Relaxed structures from a DFT study of these cases:
- a single Ag adatom on monolayer MoS2
- a 2-atom Ag cluster on monolayer MoS2
- a 3-atom Ag cluster on monolayer MoS2
- a 4-atom Ag cluster on monolayer MoS2
- a 5-atom Ag cluster on monolayer MoS2
- a 6-atom Ag cluster on monolayer MoS2

They can include metastable forms and reference structures, such as a clean host or a free molecule. Learned potentials proposed many of the starting structures, and made any amorphous part.

A slab (Ag4Mo16S32), relaxed in rev-vdW-DF2:
52
Lattice="12.6803 0 0 6.3402 10.9815 0 0 0 21.5842" pbc="T T F"
S 1.588 0.912 1.986
S 4.755 0.918 1.996
S 7.923 0.92 1.992
S 11.099 0.911 1.98
S 9.515 3.65 1.962
S 3.174 3.657 1.989
S 6.339 3.656 2.006
S 12.686 3.659 1.98
S 4.752 6.41 1.971
S 7.923 6.408 1.977
S 11.097 6.407 1.976
S 14.262 6.405 1.983
S 6.337 9.15 1.978
S 9.513 9.155 1.987
S 12.677 9.154 1.991
S 15.847 9.154 1.984
Mo 11.1 2.744 3.542
Mo 9.516 5.473 3.53
Mo 15.849 5.495 3.545
Mo 4.754 8.235 3.549
Mo 7.922 8.243 3.548
Mo 6.342 10.978 3.549
Mo 3.17 -0.001 3.559
Mo 6.338 0.001 3.562
Mo 9.514 0.002 3.553
Mo 1.586 2.743 3.552
Mo 4.746 2.74 3.57
Mo 7.948 2.755 3.554
Mo 6.329 5.507 3.552
Mo 12.676 5.488 3.55
Mo 11.09 8.232 3.553
Mo 14.264 8.234 3.554
S 1.583 0.913 5.125
S 4.752 0.907 5.133
S 7.933 0.919 5.122
S 11.1 0.915 5.119
S 3.161 3.664 5.127
S 6.342 3.669 5.134
S 9.535 3.668 5.116
S 12.68 3.659 5.119
S 4.752 6.422 5.119
S 7.929 6.416 5.116
S 11.082 6.391 5.12
S 14.26 6.404 5.12
S 6.338 9.142 5.131
S 9.508 9.148 5.125
S 12.679 9.145 5.124
S 15.849 9.153 5.123
Ag 6.861 4.573 7.405
Ag 5.841 7.141 7.519
Ag 9.623 4.601 7.594
Ag 8.058 6.375 8.924

A slab (Ag5Mo16S32, net moment 1 μB), relaxed in r2SCAN+rVV10:
53
Lattice="12.6896 0 0 6.3448 10.9895 0 0 0 21.6" pbc="T T F"
S 1.594 0.919 1.994
S 4.757 0.92 2.006
S 7.922 0.911 1.995
S 11.103 0.916 1.981
S 3.178 3.666 2.003
S 6.34 3.667 1.998
S 9.515 3.665 1.984
S 12.696 3.668 1.994
S 4.76 6.405 1.998
S 7.93 6.41 2.001
S 11.108 6.417 2.004
S 14.278 6.407 2.005
S 6.345 9.156 1.984
S 9.525 9.159 2.004
S 12.68 9.152 2.012
S 15.853 9.153 1.995
Mo 9.519 0.001 3.546
Mo 12.688 0.004 3.536
Mo 7.927 2.748 3.544
Mo 11.106 2.744 3.536
Mo 4.757 8.238 3.544
Mo 3.172 0.005 3.558
Mo 6.34 0.001 3.562
Mo 1.591 2.75 3.553
Mo 4.761 2.751 3.562
Mo 3.177 5.495 3.561
Mo 6.34 5.492 3.56
Mo 9.525 5.491 3.552
Mo 12.694 5.492 3.559
Mo 11.094 8.236 3.571
Mo 14.274 8.237 3.562
Mo 7.932 8.251 3.551
S 1.579 0.919 5.109
S 4.758 0.921 5.12
S 7.935 0.917 5.109
S 11.105 0.917 5.101
S 3.173 3.664 5.119
S 6.358 3.665 5.127
S 9.515 3.65 5.091
S 12.69 3.656 5.109
S 4.766 6.421 5.126
S 7.928 6.41 5.128
S 11.105 6.398 5.132
S 14.28 6.408 5.12
S 6.332 9.163 5.09
S 9.508 9.165 5.132
S 12.689 9.158 5.121
S 15.865 9.161 5.109
Ag 8.497 4.075 7.479
Ag 10.232 6.136 7.52
Ag 6.208 8.121 7.493
Ag 8.867 8.543 7.522
Ag 7.801 6.348 8.707

A slab (Ag5Mo16S32, net moment 1 μB), relaxed in r2SCAN+rVV10:
53
Lattice="12.6896 0 0 6.3448 10.9895 0 0 0 21.6" pbc="T T F"
S 1.58 0.913 2.004
S 4.757 0.91 1.977
S 7.942 0.924 1.99
S 11.111 0.92 2.009
S 3.164 3.659 1.992
S 6.348 3.669 2.001
S 9.517 3.662 2.011
S 12.684 3.659 2.005
S 4.766 6.41 2.001
S 7.926 6.408 2.013
S 11.099 6.404 2.001
S 14.27 6.413 1.977
S 6.344 9.158 2.011
S 9.51 9.157 2.001
S 12.686 9.156 1.976
S 15.875 9.163 1.99
Mo 3.177 0.007 3.549
Mo 4.764 2.735 3.538
Mo 12.699 5.496 3.549
Mo 15.854 5.506 3.538
Mo 11.107 8.244 3.549
Mo 14.279 8.252 3.529
Mo 12.7 10.988 3.53
Mo 9.52 0.001 3.552
Mo 7.927 2.745 3.562
Mo 11.1 2.747 3.568
Mo 14.267 2.742 3.563
Mo 6.34 5.492 3.569
Mo 9.514 5.493 3.567
Mo 7.928 8.24 3.567
Mo 17.445 8.24 3.561
Mo 6.343 10.987 3.569
S 1.594 0.916 5.134
S 4.786 0.911 5.092
S 7.927 0.909 5.111
S 11.096 0.911 5.125
S 6.33 3.645 5.126
S 3.181 3.669 5.112
S 9.509 3.663 5.123
S 12.692 3.669 5.132
S 4.737 6.407 5.124
S 7.93 6.41 5.126
S 11.11 6.415 5.111
S 14.286 6.438 5.091
S 6.34 9.151 5.124
S 9.524 9.161 5.11
S 12.697 9.162 5.093
S 15.854 9.158 5.11
Ag 2.4 1.604 7.483
Ag 5.054 2.047 7.478
Ag 13.659 3.978 7.49
Ag 15.276 6.124 7.512
Ag 3.43 3.841 8.628

A slab (Ag5Mo16S32, net moment 1 μB), relaxed in r2SCAN+rVV10:
53
Lattice="12.6896 0 0 6.3448 10.9895 0 0 0 21.6" pbc="T T F"
S 1.579 0.918 1.994
S 4.759 0.916 1.983
S 7.939 0.912 1.999
S 11.104 0.922 2.006
S 3.166 3.667 1.994
S 6.348 3.665 1.986
S 9.519 3.665 2.001
S 12.682 3.663 2.003
S 4.757 6.414 2.004
S 7.934 6.412 2.001
S 11.103 6.404 1.997
S 14.274 6.407 2.005
S 6.333 9.16 2.001
S 9.519 9.158 1.982
S 12.699 9.153 1.996
S 15.871 9.153 2.012
Mo 3.174 0.004 3.538
Mo 6.343 0.001 3.549
Mo 4.756 2.744 3.536
Mo 7.933 2.749 3.55
Mo 11.106 8.238 3.543
Mo 7.929 8.256 3.545
Mo 9.522 0.001 3.563
Mo 12.689 0.005 3.557
Mo 14.271 2.749 3.552
Mo 11.101 2.751 3.563
Mo 3.171 5.492 3.558
Mo 6.34 5.492 3.552
Mo 9.522 5.491 3.56
Mo 12.686 5.492 3.56
Mo 4.767 8.232 3.569
Mo 14.278 8.237 3.561
S 1.593 0.92 5.109
S 4.757 0.917 5.101
S 7.926 0.915 5.112
S 11.106 0.919 5.12
S 3.171 3.655 5.108
S 6.342 3.655 5.097
S 9.5 3.669 5.134
S 12.691 3.663 5.118
S 4.76 6.393 5.136
S 7.938 6.416 5.126
S 11.1 6.418 5.12
S 14.272 6.407 5.118
S 6.349 9.164 5.125
S 9.53 9.163 5.087
S 12.687 9.159 5.108
S 15.863 9.156 5.12
Ag 7.796 4.234 7.344
Ag 5.73 5.971 7.511
Ag 9.467 8.415 7.532
Ag 6.782 8.531 7.545
Ag 8.075 6.497 8.774

A slab (Ag5Mo16S32, net moment 1 μB), relaxed in r2SCAN+rVV10:
53
Lattice="12.6896 0 0 6.3448 10.9895 0 0 0 21.6" pbc="T T F"
S 1.592 0.915 2.012
S 4.759 0.909 2.012
S 7.925 0.915 2.013
S 11.103 0.925 2.016
S 9.515 3.647 1.998
S 12.691 3.648 1.997
S 3.173 3.654 1.998
S 6.344 3.654 1.998
S 4.758 6.412 1.986
S 7.922 6.416 1.97
S 11.104 6.416 1.984
S 14.285 6.415 1.971
S 6.344 9.167 2.001
S 9.514 9.165 1.997
S 12.693 9.165 1.999
S 15.862 9.167 2.001
Mo 3.173 5.495 3.539
Mo 6.344 5.496 3.538
Mo 9.495 5.492 3.525
Mo 12.711 5.491 3.525
Mo 7.933 8.235 3.547
Mo 14.274 8.234 3.547
Mo 11.103 8.255 3.547
Mo 0.004 0.003 3.567
Mo 9.514 0.003 3.567
Mo 1.591 2.748 3.563
Mo 4.758 2.745 3.558
Mo 7.926 2.747 3.564
Mo 11.104 2.764 3.566
Mo 4.759 8.24 3.551
Mo 9.518 10.986 3.568
Mo 12.689 10.987 3.57
S 1.587 0.917 5.125
S 4.758 0.919 5.126
S 7.93 0.917 5.125
S 11.104 0.922 5.12
S 3.178 3.67 5.113
S 6.339 3.671 5.113
S 9.504 3.688 5.125
S 12.703 3.688 5.125
S 4.759 6.407 5.101
S 7.933 6.408 5.098
S 11.103 6.412 5.105
S 14.274 6.406 5.099
S 9.516 9.132 5.13
S 12.691 9.131 5.131
S 6.345 9.15 5.112
S 15.862 9.15 5.112
Ag 9.572 7.556 7.335
Ag 12.6 7.567 7.322
Ag 9.684 4.814 7.429
Ag 12.567 4.825 7.442
Ag 11.104 6.287 9.171

A slab (Ag5Mo16S32, net moment 0.5 μB), relaxed in PBEsol:
53
Lattice="12.5632 0 0 6.2816 10.8801 0 0 0 21.3849" pbc="T T F"
S 4.705 0.904 1.939
S 7.866 0.918 1.949
S 14.127 6.344 1.939
S 12.56 9.065 1.932
S 15.721 9.074 1.949
S 1.564 0.906 1.971
S 11.003 0.912 1.976
S 3.13 3.621 1.956
S 6.283 3.633 1.962
S 9.425 3.622 1.974
S 12.559 3.622 1.971
S 4.718 6.344 1.962
S 7.844 6.342 1.975
S 10.991 6.336 1.963
S 6.28 9.072 1.974
S 9.412 9.069 1.962
Mo 3.145 0.007 3.517
Mo 9.423 0.001 3.517
Mo 4.715 2.71 3.504
Mo 7.845 2.719 3.525
Mo 10.991 2.721 3.539
Mo 14.127 2.716 3.532
Mo 6.274 5.435 3.536
Mo 9.418 5.438 3.529
Mo 12.572 5.441 3.518
Mo 15.697 5.449 3.504
Mo 4.708 8.155 3.525
Mo 7.848 8.158 3.528
Mo 10.997 8.162 3.506
Mo 14.137 8.169 3.488
Mo 6.283 10.878 3.539
Mo 12.573 10.879 3.488
S 1.584 0.908 5.104
S 4.746 0.905 5.062
S 7.843 0.9 5.074
S 10.982 0.9 5.093
S 3.151 3.633 5.084
S 6.265 3.603 5.096
S 9.411 3.628 5.09
S 12.57 3.635 5.104
S 4.685 6.344 5.093
S 7.851 6.346 5.091
S 10.997 6.356 5.073
S 14.151 6.379 5.062
S 6.277 9.056 5.09
S 9.432 9.066 5.072
S 12.569 9.071 5.053
S 15.694 9.063 5.073
Ag 2.369 1.581 7.412
Ag 5.005 2.034 7.395
Ag 13.515 3.932 7.421
Ag 15.132 6.057 7.43
Ag 3.387 3.795 8.572

A slab (Ag5Mo16S32, net moment 0.5 μB), relaxed in rev-vdW-DF2:
53
Lattice="12.6803 0 0 6.3402 10.9815 0 0 0 21.5842" pbc="T T F"
S 1.581 0.912 1.989
S 4.753 0.911 1.966
S 7.936 0.922 1.976
S 11.101 0.918 1.993
S 3.164 3.657 1.98
S 6.341 3.666 1.985
S 9.51 3.66 1.995
S 12.675 3.658 1.989
S 4.761 6.404 1.985
S 7.921 6.403 1.997
S 11.093 6.399 1.988
S 14.26 6.406 1.966
S 12.677 9.15 1.964
S 6.34 9.151 1.995
S 9.504 9.152 1.987
S 15.862 9.157 1.975
Mo 3.173 0.007 3.549
Mo 4.76 2.736 3.54
Mo 12.688 5.49 3.55
Mo 15.844 5.5 3.54
Mo 11.099 8.238 3.546
Mo 14.269 8.245 3.529
Mo 12.69 10.98 3.529
Mo 9.512 0.001 3.551
Mo 7.92 2.744 3.557
Mo 11.092 2.744 3.563
Mo 14.259 2.741 3.559
Mo 6.335 5.487 3.564
Mo 9.507 5.489 3.562
Mo 7.922 8.235 3.562
Mo 17.432 8.232 3.556
Mo 6.339 10.979 3.563
S 1.591 0.916 5.137
S 4.783 0.913 5.104
S 7.92 0.91 5.119
S 11.09 0.912 5.133
S 6.327 3.644 5.133
S 3.177 3.666 5.121
S 9.502 3.66 5.132
S 12.683 3.663 5.136
S 4.736 6.403 5.131
S 7.924 6.405 5.134
S 11.101 6.411 5.12
S 14.278 6.432 5.104
S 6.336 9.144 5.132
S 15.844 9.149 5.119
S 9.518 9.153 5.12
S 12.686 9.155 5.106
Ag 2.34 1.554 7.546
Ag 5.027 1.976 7.566
Ag 13.574 3.946 7.553
Ag 15.186 6.133 7.595
Ag 3.386 3.817 8.696

A slab (Ag5Mo16S32, net moment 0.5 μB), relaxed in PBEsol:
53
Lattice="12.5632 0 0 6.2816 10.8801 0 0 0 21.3849" pbc="T T F"
S 4.71 0.907 1.942
S 6.286 3.63 1.945
S 9.423 9.066 1.942
S 1.561 0.906 1.957
S 7.862 0.904 1.957
S 10.996 0.914 1.971
S 3.134 3.632 1.955
S 9.425 3.63 1.963
S 12.553 3.627 1.966
S 7.856 6.348 1.965
S 10.991 6.34 1.958
S 14.133 6.341 1.966
S 4.71 6.352 1.967
S 6.269 9.068 1.965
S 12.574 9.062 1.953
S 15.717 9.061 1.975
Mo 3.143 0.002 3.502
Mo 6.28 0.002 3.508
Mo 9.427 0.002 3.527
Mo 12.562 0.002 3.526
Mo 4.709 2.718 3.498
Mo 7.853 2.722 3.512
Mo 10.988 2.724 3.531
Mo 14.129 2.721 3.515
Mo 3.14 5.438 3.524
Mo 6.277 5.436 3.517
Mo 9.427 5.437 3.527
Mo 12.559 5.439 3.525
Mo 4.72 8.15 3.538
Mo 7.852 8.174 3.511
Mo 10.995 8.157 3.504
Mo 14.136 8.155 3.523
S 1.578 0.912 5.075
S 4.71 0.909 5.065
S 7.845 0.907 5.076
S 10.993 0.91 5.09
S 3.14 3.618 5.073
S 6.281 3.618 5.064
S 9.397 3.635 5.106
S 12.566 3.627 5.085
S 4.715 6.326 5.106
S 7.86 6.348 5.098
S 14.13 6.344 5.085
S 10.987 6.36 5.09
S 6.289 9.07 5.098
S 9.438 9.067 5.057
S 12.56 9.07 5.071
S 15.702 9.066 5.086
Ag 7.725 4.237 7.232
Ag 5.641 5.935 7.431
Ag 9.42 8.175 7.417
Ag 6.76 8.449 7.451
Ag 7.939 6.423 8.766

A slab (Ag5Mo16S32, net moment 0.5 μB), relaxed in rev-vdW-DF2:
53
Lattice="12.6803 0 0 6.3402 10.9815 0 0 0 21.5842" pbc="T T F"
S 1.583 0.915 1.98
S 4.754 0.915 1.975
S 7.93 0.914 1.984
S 11.096 0.919 1.985
S 3.169 3.663 1.98
S 6.344 3.664 1.979
S 9.51 3.665 1.983
S 12.677 3.663 1.983
S 4.755 6.408 1.986
S 7.924 6.406 1.993
S 11.091 6.402 1.985
S 14.262 6.404 1.985
S 9.509 9.147 1.976
S 12.685 9.149 1.983
S 15.856 9.149 1.991
S 6.336 9.15 1.985
Mo 3.171 0 3.541
Mo 6.339 0.002 3.549
Mo 4.755 2.743 3.542
Mo 7.932 2.746 3.549
Mo 14.262 2.747 3.547
Mo 11.097 8.232 3.546
Mo 9.514 0.002 3.556
Mo 12.679 0.004 3.55
Mo 11.093 2.75 3.553
Mo 6.334 5.49 3.558
Mo 9.513 5.487 3.56
Mo 12.677 5.49 3.554
Mo 15.846 5.49 3.551
Mo 4.761 8.232 3.558
Mo 7.923 8.242 3.555
Mo 14.266 8.232 3.555
S 1.587 0.92 5.117
S 4.752 0.914 5.116
S 7.924 0.915 5.122
S 11.097 0.921 5.125
S 6.347 3.649 5.112
S 3.168 3.657 5.118
S 9.506 3.66 5.133
S 12.68 3.66 5.122
S 4.744 6.401 5.13
S 7.928 6.403 5.14
S 11.094 6.41 5.13
S 14.262 6.403 5.126
S 6.338 9.163 5.129
S 9.522 9.151 5.109
S 12.68 9.152 5.119
S 15.851 9.151 5.125
Ag 7.053 4.163 7.592
Ag 5.362 6.279 7.618
Ag 9.415 8.378 7.621
Ag 6.73 8.708 7.625
Ag 7.846 6.48 8.749

A slab (Ag6Mo16S32), relaxed in r2SCAN+rVV10:
54
Lattice="12.6896 0 0 6.3448 10.9895 0 0 0 21.6" pbc="T T F"
S 1.593 0.909 1.994
S 4.76 0.918 2.021
S 7.928 0.915 2
S 11.102 0.909 1.987
S 3.181 3.667 1.995
S 6.335 3.668 1.996
S 9.513 3.662 1.984
S 12.69 3.662 1.981
S 4.761 6.414 2.014
S 7.926 6.415 1.992
S 11.107 6.419 1.988
S 14.284 6.416 1.994
S 6.343 9.149 2
S 15.864 9.148 2
S 9.517 9.162 2.016
S 12.692 9.162 2.016
Mo 0 -0.001 3.542
Mo 7.926 2.749 3.545
Mo 11.101 2.744 3.535
Mo 14.272 2.745 3.536
Mo 9.522 5.493 3.533
Mo 12.689 5.493 3.536
Mo 15.858 10.988 3.545
Mo 3.168 0.004 3.569
Mo 6.349 0.004 3.572
Mo 4.758 2.757 3.563
Mo 6.35 5.492 3.561
Mo 15.858 5.493 3.561
Mo 7.924 8.238 3.559
Mo 11.103 8.238 3.564
Mo 14.28 8.238 3.561
Mo 17.447 8.246 3.57
S 1.573 0.924 5.109
S 4.758 0.927 5.132
S 7.942 0.924 5.117
S 11.103 0.922 5.097
S 3.156 3.661 5.109
S 6.355 3.668 5.122
S 9.523 3.661 5.094
S 12.685 3.66 5.092
S 4.76 6.409 5.14
S 7.946 6.401 5.104
S 11.106 6.396 5.104
S 14.27 6.401 5.113
S 6.344 9.167 5.121
S 9.512 9.153 5.126
S 12.694 9.153 5.128
S 15.861 9.166 5.121
Ag 4.592 3.331 7.436
Ag 7.395 7.658 7.434
Ag 15.052 7.925 7.405
Ag 6.098 5.419 8.133
Ag 3.368 5.587 8.207
Ag 4.885 7.866 8.293

A slab (Ag6Mo16S32), relaxed in r2SCAN+rVV10:
54
Lattice="12.6896 0 0 6.3448 10.9895 0 0 0 21.6" pbc="T T F"
S 1.588 0.915 2.006
S 4.759 0.916 2.011
S 7.93 0.913 2.005
S 11.102 0.909 1.996
S 3.175 3.663 2.006
S 6.341 3.66 2.001
S 9.514 3.66 1.986
S 12.696 3.66 1.986
S 4.757 6.412 2.001
S 7.929 6.411 1.984
S 11.105 6.415 1.984
S 14.281 6.415 1.995
S 6.343 9.159 2.001
S 9.519 9.163 2
S 12.691 9.16 2.004
S 15.86 9.159 2.007
Mo 11.104 2.753 3.537
Mo 6.35 5.496 3.548
Mo 9.521 5.492 3.536
Mo 12.686 5.491 3.537
Mo 7.932 8.237 3.548
Mo 3.171 -0.001 3.564
Mo 6.345 0 3.565
Mo 9.517 0.003 3.56
Mo 12.688 0 3.558
Mo 4.758 2.749 3.565
Mo 7.933 2.75 3.554
Mo 14.273 2.749 3.558
Mo 15.861 5.496 3.558
Mo 4.759 8.242 3.567
Mo 11.103 8.239 3.553
Mo 14.273 8.24 3.56
S 1.583 0.917 5.121
S 4.758 0.916 5.12
S 7.931 0.923 5.121
S 11.106 0.93 5.106
S 3.169 3.666 5.122
S 6.35 3.669 5.115
S 9.521 3.667 5.102
S 12.684 3.667 5.106
S 4.766 6.406 5.124
S 7.94 6.406 5.097
S 11.103 6.405 5.101
S 14.265 6.402 5.105
S 6.353 9.154 5.124
S 9.515 9.151 5.114
S 12.684 9.155 5.12
S 15.856 9.161 5.121
Ag 11.436 0.141 7.523
Ag 15.104 6.472 7.534
Ag 7.306 6.774 7.504
Ag 16.335 8.863 7.696
Ag 4.861 6.588 8.584
Ag 6.219 8.965 8.598

A slab (Ag6Mo16S32), relaxed in r2SCAN+rVV10:
54
Lattice="12.6896 0 0 6.3448 10.9895 0 0 0 21.6" pbc="T T F"
S 1.586 0.917 2.009
S 4.758 0.92 2.002
S 7.932 0.92 2.002
S 11.105 0.917 2.008
S 3.173 3.66 2.006
S 6.346 3.664 2.012
S 9.517 3.66 2.008
S 12.689 3.653 1.997
S 4.762 6.409 2.002
S 7.928 6.409 2.005
S 11.097 6.406 1.983
S 14.281 6.406 1.981
S 6.345 9.164 2.004
S 9.512 9.162 1.989
S 12.689 9.163 1.98
S 15.867 9.161 1.986
Mo 12.689 5.5 3.533
Mo 11.107 8.238 3.532
Mo 14.271 8.239 3.53
Mo 0 0.001 3.574
Mo 4.758 2.747 3.565
Mo 7.932 2.747 3.566
Mo 11.104 2.748 3.564
Mo 14.275 2.75 3.563
Mo 6.345 5.497 3.566
Mo 9.52 5.497 3.556
Mo 15.86 5.497 3.554
Mo 7.934 8.244 3.554
Mo 17.444 8.244 3.551
Mo 9.521 10.985 3.555
Mo 12.69 10.986 3.552
Mo 15.86 10.984 3.553
S 1.598 0.916 5.124
S 4.763 0.91 5.118
S 7.929 0.909 5.117
S 11.092 0.914 5.127
S 3.173 3.67 5.122
S 6.345 3.664 5.121
S 9.518 3.668 5.124
S 12.69 3.682 5.106
S 4.753 6.417 5.117
S 7.936 6.416 5.12
S 11.109 6.415 5.102
S 14.27 6.415 5.1
S 9.53 9.147 5.1
S 15.849 9.147 5.096
S 6.343 9.152 5.127
S 12.69 9.151 5.097
Ag 8.742 9.202 7.527
Ag 16.58 9.225 7.528
Ag 12.595 2.924 7.574
Ag 1.296 0.642 7.844
Ag 11.26 0.657 8.048
Ag 6.318 9.375 8.635

A slab (Ag6Mo16S32), relaxed in r2SCAN+rVV10:
54
Lattice="12.6896 0 0 6.3448 10.9895 0 0 0 21.6" pbc="T T F"
S 1.591 0.917 1.995
S 4.762 0.913 2.005
S 7.936 0.922 1.993
S 11.109 0.918 1.994
S 3.174 3.659 1.995
S 6.344 3.662 2.001
S 9.51 3.665 2.008
S 12.686 3.665 2.001
S 4.757 6.409 1.993
S 7.93 6.411 2.001
S 11.099 6.416 2.008
S 14.277 6.404 1.994
S 6.346 9.16 1.993
S 9.517 9.16 2.001
S 12.687 9.151 1.993
S 15.864 9.156 1.988
Mo 0.002 0 3.549
Mo 3.174 5.493 3.549
Mo 4.758 8.242 3.546
Mo 14.281 8.236 3.545
Mo 12.706 10.98 3.548
Mo 15.87 10.988 3.544
Mo 1.587 2.746 3.552
Mo 7.922 2.747 3.561
Mo 11.102 2.745 3.558
Mo 4.758 2.752 3.558
Mo 6.34 5.499 3.552
Mo 9.512 5.498 3.563
Mo 12.691 5.497 3.558
Mo 7.924 8.244 3.552
Mo 11.1 8.252 3.561
Mo 9.512 10.987 3.559
S 1.59 0.923 5.118
S 4.767 0.911 5.136
S 7.945 0.907 5.105
S 11.106 0.912 5.11
S 3.169 3.656 5.118
S 6.329 3.673 5.124
S 9.515 3.662 5.118
S 12.689 3.664 5.114
S 4.755 6.416 5.111
S 7.925 6.414 5.114
S 11.103 6.413 5.118
S 14.28 6.41 5.111
S 6.338 9.158 5.111
S 9.501 9.165 5.125
S 12.704 9.15 5.106
S 15.866 9.156 5.106
Ag 3.082 1.867 7.4
Ag 7.401 0.971 7.606
Ag 5.605 3.028 7.563
Ag 12.383 9.586 7.608
Ag 9.699 10.099 7.562
Ag 5.042 0.746 8.899

A slab (Ag6Mo16S32), relaxed in r2SCAN+rVV10:
54
Lattice="12.6896 0 0 6.3448 10.9895 0 0 0 21.6" pbc="T T F"
S 1.591 0.917 1.993
S 4.763 0.915 2.006
S 7.936 0.922 1.992
S 11.109 0.917 1.993
S 3.173 3.659 1.997
S 6.345 3.663 2.001
S 9.509 3.664 2.006
S 12.687 3.666 2.001
S 4.756 6.408 1.994
S 7.931 6.412 2
S 11.1 6.416 2.008
S 14.277 6.405 1.996
S 6.345 9.158 1.992
S 9.519 9.161 2.003
S 12.686 9.15 1.994
S 15.862 9.156 1.989
Mo 4.758 8.242 3.546
Mo 14.28 8.237 3.545
Mo 6.348 10.988 3.547
Mo 12.706 10.981 3.549
Mo 15.87 10.988 3.544
Mo 3.167 0 3.559
Mo 1.587 2.744 3.552
Mo 7.922 2.745 3.56
Mo 11.103 2.745 3.556
Mo 4.759 2.754 3.559
Mo 3.173 5.493 3.551
Mo 6.341 5.5 3.552
Mo 9.512 5.498 3.561
Mo 12.691 5.497 3.559
Mo 7.924 8.245 3.552
Mo 11.1 8.25 3.562
S 1.588 0.921 5.116
S 4.768 0.912 5.138
S 7.945 0.906 5.107
S 11.108 0.912 5.107
S 3.167 3.655 5.119
S 6.332 3.675 5.123
S 9.515 3.662 5.116
S 12.688 3.662 5.113
S 4.756 6.417 5.111
S 7.926 6.415 5.113
S 11.102 6.411 5.119
S 14.279 6.411 5.112
S 6.338 9.158 5.11
S 9.5 9.168 5.126
S 12.702 9.152 5.107
S 15.867 9.155 5.106
Ag 3.15 1.999 7.396
Ag 9.679 10.207 7.537
Ag 7.416 0.95 7.602
Ag 5.702 3.072 7.586
Ag 12.345 9.598 7.615
Ag 5.056 0.795 8.896

A slab (Ag6Mo16S32), relaxed in PBEsol:
54
Lattice="12.5632 0 0 6.2816 10.8801 0 0 0 21.3849" pbc="T T F"
S 9.418 3.624 1.944
S 12.568 3.623 1.944
S 7.846 6.35 1.948
S 10.993 6.351 1.944
S 1.568 0.903 1.965
S 4.712 0.906 1.966
S 7.855 0.901 1.966
S 10.991 0.895 1.961
S 3.143 3.631 1.965
S 6.279 3.627 1.96
S 4.71 6.353 1.97
S 14.143 6.354 1.961
S 6.275 9.065 1.97
S 9.42 9.069 1.96
S 12.569 9.067 1.966
S 15.705 9.066 1.978
Mo -0.001 -0.001 3.526
Mo 3.14 -0.001 3.523
Mo 6.282 0 3.525
Mo 9.423 0.003 3.532
Mo 4.711 2.721 3.523
Mo 7.854 2.722 3.514
Mo 10.994 2.725 3.499
Mo 14.131 2.722 3.516
Mo 3.141 5.441 3.526
Mo 6.287 5.442 3.516
Mo 9.424 5.439 3.499
Mo 12.559 5.436 3.498
Mo 4.711 8.16 3.545
Mo 7.853 8.154 3.516
Mo 10.992 8.157 3.514
Mo 14.132 8.158 3.531
S 1.57 0.91 5.083
S 4.71 0.907 5.081
S 7.847 0.917 5.085
S 10.998 0.924 5.078
S 3.138 3.625 5.083
S 6.287 3.628 5.077
S 9.428 3.631 5.064
S 12.558 3.63 5.067
S 4.719 6.338 5.1
S 7.861 6.342 5.072
S 10.991 6.34 5.064
S 14.12 6.333 5.077
S 6.293 9.065 5.1
S 9.424 9.062 5.077
S 12.552 9.066 5.085
S 15.696 9.071 5.102
Ag 11.333 0.146 7.442
Ag 14.957 6.404 7.447
Ag 7.222 6.712 7.434
Ag 16.168 8.783 7.625
Ag 4.805 6.533 8.549
Ag 6.149 8.882 8.558

A slab (Ag6Mo16S32), relaxed in rev-vdW-DF2:
54
Lattice="12.6803 0 0 6.3402 10.9815 0 0 0 21.5842" pbc="T T F"
S 1.589 0.914 1.991
S 4.755 0.915 1.998
S 7.921 0.914 1.991
S 11.095 0.912 1.979
S 3.173 3.657 1.991
S 6.337 3.654 1.987
S 9.506 3.657 1.973
S 12.686 3.658 1.973
S 4.753 6.41 1.984
S 7.925 6.407 1.969
S 11.097 6.411 1.973
S 14.267 6.407 1.979
S 6.337 9.151 1.984
S 9.514 9.157 1.987
S 12.679 9.155 1.991
S 15.851 9.151 1.99
Mo 11.097 2.751 3.536
Mo 6.345 5.493 3.543
Mo 9.513 5.489 3.535
Mo 12.676 5.487 3.537
Mo 7.926 8.231 3.544
Mo 3.169 -0.001 3.564
Mo 6.341 -0.001 3.565
Mo 9.511 0.003 3.554
Mo 12.679 0 3.552
Mo 4.755 2.747 3.565
Mo 7.927 2.747 3.554
Mo 14.263 2.747 3.556
Mo 15.85 5.492 3.553
Mo 4.755 8.236 3.564
Mo 11.095 8.233 3.555
Mo 14.263 8.234 3.554
S 1.579 0.915 5.129
S 4.755 0.915 5.131
S 7.929 0.92 5.13
S 11.098 0.926 5.112
S 3.166 3.666 5.13
S 6.345 3.669 5.124
S 9.515 3.666 5.113
S 12.675 3.663 5.117
S 4.761 6.4 5.13
S 7.93 6.403 5.107
S 11.093 6.399 5.114
S 14.258 6.398 5.112
S 6.348 9.149 5.13
S 9.505 9.143 5.125
S 12.679 9.146 5.131
S 15.844 9.155 5.128
Ag 11.408 0.188 7.579
Ag 15.048 6.473 7.584
Ag 7.325 6.754 7.561
Ag 16.297 8.879 7.747
Ag 4.847 6.579 8.643
Ag 6.221 8.976 8.65
